Relaxed structures: Fm-3m K2SiF6(110) on Fd-3m MgAl2O4(110)

1 cell of K2SiF6(110) on 1 of MgAl2O4(110), with [1-10] along [1-10]; the film is strained by +2.0% and +2.0% in the plane and −1.2% along its normal. The learned potential PET-MAD placed the film on the substrate, for up to three pairs of terminations. DFT then relaxed up to 6 Å on each side of the interface, with the rest of the substrate held and the rest of the film rigid, and the same atoms of each slab alone.

The interface (28 Al, 42 F, 14 K, 14 Mg, 56 O and 7 Si atoms), relaxed in r2SCAN+rVV10:
161
Lattice="5.7005 0 0 0 8.0617 0 0 0 53.76" pbc="T T F"
O 3.697 4.549 6.798
O 2.929 1.198 7.003
Al 3.006 3.001 7.131
Mg 5.477 4.125 8.05
Mg 2.95 5.984 7.997
O 1.476 2.97 8.061
O 1.402 7.169 8.206
Al 1.571 0.89 8.277
O 4.378 7.204 8.314
Al 4.166 0.88 8.419
O 4.21 2.736 8.462
O 0.067 0.906 9.338
Al 0.059 6.991 9.49
O 2.78 1.151 9.62
O 2.862 4.902 9.745
O 0.004 5.119 9.718
Al 2.868 3.035 9.765
Mg 0.008 1.99 11.002
Al 1.419 5.048 11.026
Al 4.286 5.063 11.039
O 1.259 6.923 11.03
O 1.563 3.14 11.059
O 4.139 3.13 11.111
O 4.456 6.942 11.051
Mg 2.849 7.974 11.105
O 2.85 4.93 12.313
O 0 5.147 12.313
Al 2.85 3.023 12.466
Al 0 7.054 12.466
O 0 0.899 12.62
O 2.85 1.116 12.62
Al 1.425 1.008 13.892
Al 4.275 1.008 13.892
O 1.578 2.915 13.892
O 4.122 2.915 13.892
Mg 0 4.031 13.892
Mg 2.85 6.046 13.892
O 1.272 7.162 13.892
O 4.429 7.162 13.892
O 0 0.899 15.163
O 2.85 1.116 15.163
Al 2.85 3.023 15.317
Al 0 7.054 15.317
O 2.85 4.93 15.47
O 0 5.147 15.47
Mg 2.85 0 16.742
Mg 0 2.015 16.742
O 1.578 3.131 16.742
O 4.122 3.131 16.742
Al 1.425 5.039 16.742
Al 4.275 5.039 16.742
O 1.272 6.946 16.742
O 4.429 6.946 16.742
O 2.85 4.93 18.014
O 0 5.147 18.014
Al 2.85 3.023 18.167
Al 0 7.054 18.167
O 0 0.899 18.32
O 2.85 1.116 18.32
Al 1.425 1.008 19.592
Al 4.275 1.008 19.592
O 1.578 2.915 19.592
O 4.122 2.915 19.592
Mg 0 4.031 19.592
Mg 2.85 6.046 19.592
O 1.272 7.162 19.592
O 4.429 7.162 19.592
O 0 0.899 20.864
O 2.85 1.116 20.864
Al 2.85 3.023 21.017
Al 0 7.054 21.017
O 2.85 4.93 21.171
O 0 5.147 21.171
O 1.563 3.14 22.422
O 4.129 3.133 22.395
Al 4.285 5.053 22.45
O 4.46 6.938 22.447
Mg 2.851 7.972 22.368
Mg 0.002 2.003 22.475
Al 1.42 5.043 22.457
O 1.258 6.922 22.456
O 2.86 4.916 23.724
Al 2.844 3.041 23.763
O 0.002 5.11 23.783
O 2.809 1.138 23.853
Al 0.06 6.988 23.999
O 0.074 0.915 24.13
Al 4.182 0.9 25.059
O 4.192 2.749 25.073
Al 1.588 0.896 25.18
O 4.405 7.224 25.203
O 1.535 2.95 25.329
O 1.407 7.177 25.273
Mg 2.959 6.002 25.407
Mg 5.501 4.087 25.466
Al 2.969 3.019 26.427
O 2.95 1.158 26.47
O 3.652 4.632 26.652
F 5.524 2.74 27.771
F 2.215 2.968 28.174
K 3.662 0.711 28.968
F 0.669 4.54 29.117
F 0.919 1.192 29.205
Si 0.755 2.862 29.165
K 3.667 4.943 29.204
F 5.097 2.787 30.156
F 1.786 2.975 30.499
F 2.437 6.934 30.708
F 4.836 6.959 30.726
F 3.609 0.602 31.888
K 0.767 0.902 31.935
K 0.767 4.989 31.933
Si 3.624 6.976 31.924
F 3.643 5.279 31.957
F 2.413 6.982 33.108
F 4.818 7.004 33.125
F 1.975 2.95 33.508
F 5.264 2.951 33.507
K 3.62 0.959 34.71
F 0.769 1.264 34.71
Si 0.769 2.951 34.708
F 0.769 4.639 34.707
K 3.619 4.945 34.707
F 1.975 2.952 35.909
F 5.263 2.953 35.909
F 2.413 6.982 36.269
F 4.825 6.981 36.269
F 3.619 0.608 37.468
K 0.768 0.914 37.468
K 0.769 4.99 37.471
F 3.619 5.295 37.471
Si 3.619 6.982 37.469
F 2.413 6.983 38.67
F 4.825 6.982 38.67
F 1.975 2.95 39.03
F 5.264 2.951 39.03
K 3.62 0.959 40.232
F 0.769 1.264 40.232
Si 0.769 2.951 40.231
F 0.769 4.639 40.229
K 3.619 4.945 40.229
F 1.975 2.952 41.432
F 5.263 2.953 41.431
F 2.414 6.986 41.879
F 4.821 6.983 41.88
K 0.766 0.935 43.025
K 0.768 4.969 43.023
F 3.616 0.618 43.065
F 3.617 5.289 43.064
Si 3.617 6.984 43.069
F 2.425 6.985 44.28
F 4.806 6.982 44.281
F 1.96 2.955 44.577
F 5.274 2.955 44.576
K 3.618 1.101 45.76
F 0.766 1.258 45.77
Si 0.766 2.956 45.816
F 0.765 4.653 45.763
K 3.617 4.811 45.754
F 1.992 2.958 46.955
F 5.237 2.956 46.954

The strained slab of Fm-3m K2SiF6(110) alone (42 F, 14 K and 7 Si atoms), relaxed in r2SCAN+rVV10:
63
Lattice="5.7005 0 0 0 8.0617 0 0 0 32" pbc="T T F"
F 2.015 2.96 6.537
F 5.257 2.961 6.537
K 3.637 1.109 7.721
F 0.787 1.261 7.726
Si 0.786 2.959 7.672
F 0.785 4.656 7.729
K 3.637 4.809 7.722
F 1.983 2.959 8.915
F 5.291 2.959 8.915
F 2.445 6.989 9.201
F 4.83 6.988 9.2
F 3.638 0.623 10.416
K 0.787 0.936 10.443
K 0.787 4.978 10.445
F 3.637 5.292 10.415
Si 3.638 6.989 10.409
F 2.437 6.988 11.604
F 4.838 6.988 11.604
F 1.995 2.954 12.038
F 5.284 2.955 12.038
K 3.64 0.962 13.24
F 0.789 1.268 13.24
Si 0.789 2.955 13.239
F 0.789 4.642 13.238
K 3.639 4.949 13.237
F 1.994 2.955 14.44
F 5.283 2.956 14.44
F 2.433 6.986 14.799
F 4.845 6.985 14.799
F 3.639 0.611 15.999
K 0.788 0.918 15.998
K 0.789 4.993 16.001
F 3.639 5.299 16.001
Si 3.639 6.986 16
F 2.433 6.987 17.201
F 4.845 6.986 17.201
F 1.995 2.954 17.56
F 5.284 2.955 17.56
K 3.64 0.962 18.762
F 0.789 1.268 18.762
Si 0.789 2.955 18.761
F 0.789 4.642 18.76
K 3.639 4.949 18.759
F 1.994 2.955 19.962
F 5.283 2.956 19.962
F 2.434 6.99 20.409
F 4.841 6.987 20.41
F 3.636 0.622 21.595
K 0.786 0.939 21.556
K 0.788 4.973 21.553
F 3.637 5.292 21.595
Si 3.637 6.988 21.6
F 2.445 6.988 22.81
F 4.826 6.986 22.811
F 1.98 2.959 23.107
F 5.294 2.959 23.106
K 3.638 1.104 24.29
F 0.786 1.262 24.301
Si 0.786 2.959 24.347
F 0.785 4.657 24.293
K 3.637 4.815 24.284
F 2.012 2.961 25.486
F 5.257 2.96 25.485
